Relaxed surfaces of CoAl (Pm-3m)

Miller indices refer to the conventional cell with roughly a = 2.8 Å. A slab's termination, or an adsorbate's site, needn't be the most stable one. Unless it was free, the lattice is the bulk crystal's, which may come from another functional.

A (320) slab (28 Al and 28 Co atoms), relaxed in r2SCAN with the first 20 atoms held:
56
Lattice="5.6188 0 0 2.8094 10.2109 0 0 0 24.7255" pbc="T T F"
Co 2.809 4.881 10.579
Co 5.619 4.881 10.579
Al 4.214 6.854 10.975
Al 7.024 6.854 10.975
Co 2.809 8.827 11.372
Co 5.619 8.827 11.372
Al 1.405 0.589 11.768
Al 4.214 0.589 11.768
Co 2.809 2.562 12.165
Co 5.619 2.562 12.165
Al 1.405 4.535 12.561
Al 4.214 4.535 12.561
Co 2.809 6.508 12.958
Co 5.619 6.508 12.958
Al 4.214 8.481 13.354
Al 7.024 8.481 13.354
Co 2.809 0.244 13.751
Co 5.619 0.244 13.751
Al 1.405 2.217 14.147
Al 4.214 2.217 14.147
Al 4.214 7.75 7.101
Al 7.024 7.75 7.101
Co 2.809 9.612 7.444
Co 5.619 9.612 7.444
Al 1.405 1.362 7.793
Al 4.214 1.362 7.793
Co 2.809 3.272 8.242
Co 5.619 3.272 8.242
Al 4.214 5.214 8.536
Al 7.024 5.214 8.536
Co 2.809 7.179 8.976
Co 5.619 7.179 8.976
Al 4.214 9.207 9.402
Al 7.024 9.207 9.402
Co 2.809 0.943 9.824
Co 5.619 0.943 9.824
Al 1.405 2.918 10.18
Al 4.214 2.918 10.18
Co 2.809 4.185 14.521
Co 5.619 4.185 14.521
Al 4.214 6.151 14.946
Al 7.024 6.151 14.946
Co 2.809 8.123 15.301
Co 5.619 8.123 15.301
Al 4.214 10.098 15.701
Al 7.024 10.098 15.701
Co 2.809 1.854 16.165
Co 5.619 1.854 16.165
Al 1.405 3.845 16.551
Al 4.214 3.845 16.551
Co 2.809 5.854 16.898
Co 5.619 5.854 16.898
Al 4.214 7.821 17.345
Al 7.024 7.821 17.345
Co 2.809 9.899 17.674
Co 5.619 9.899 17.674

A (320) slab (28 Al and 28 Co atoms), relaxed in r2SCAN:
56
Lattice="5.6188 0 0 2.8094 10.2109 0 0 0 25.122" pbc="T T F"
Al 4.215 9.979 7.177
Co 2.881 1.633 7.451
Co 5.547 1.634 7.452
Al 1.404 3.627 7.778
Al 4.213 3.688 7.812
Co 2.794 5.593 8.249
Co 5.634 5.593 8.249
Al 4.213 7.56 8.547
Al 7.023 7.589 8.519
Co 2.792 9.538 8.991
Co 5.636 9.538 8.992
Al 1.405 1.313 9.416
Al 4.215 1.287 9.411
Co 2.803 3.265 9.827
Co 5.625 3.265 9.827
Al 4.214 5.246 10.183
Al 7.024 5.247 10.188
Co 2.807 7.213 10.586
Co 5.621 7.212 10.586
Al 4.214 9.175 10.939
Al 7.024 9.17 10.966
Co 2.81 0.935 11.381
Co 5.618 0.935 11.381
Al 1.405 2.915 11.78
Al 4.214 2.914 11.772
Co 2.807 4.885 12.176
Co 5.621 4.885 12.176
Al 4.214 6.855 12.558
Al 7.023 6.854 12.564
Co 2.812 8.824 12.946
Co 5.616 8.824 12.946
Al 1.405 0.582 13.342
Al 4.214 0.584 13.35
Co 2.81 2.563 13.741
Co 5.618 2.563 13.741
Al 1.405 4.534 14.183
Al 4.214 4.539 14.156
Co 2.811 6.496 14.536
Co 5.616 6.496 14.536
Al 4.215 8.462 14.934
Al 7.024 8.462 14.939
Co 2.803 0.232 15.295
Co 5.625 0.232 15.295
Al 1.405 2.184 15.706
Al 4.215 2.21 15.711
Co 2.827 4.171 16.13
Co 5.602 4.171 16.131
Al 4.213 6.12 16.603
Al 7.023 6.149 16.575
Co 2.825 8.116 16.873
Co 5.603 8.116 16.873
Al 7.023 10.021 17.31
Al 4.214 10.081 17.344
Co 2.881 1.865 17.671
Co 5.547 1.864 17.67
Al 1.406 3.73 17.945
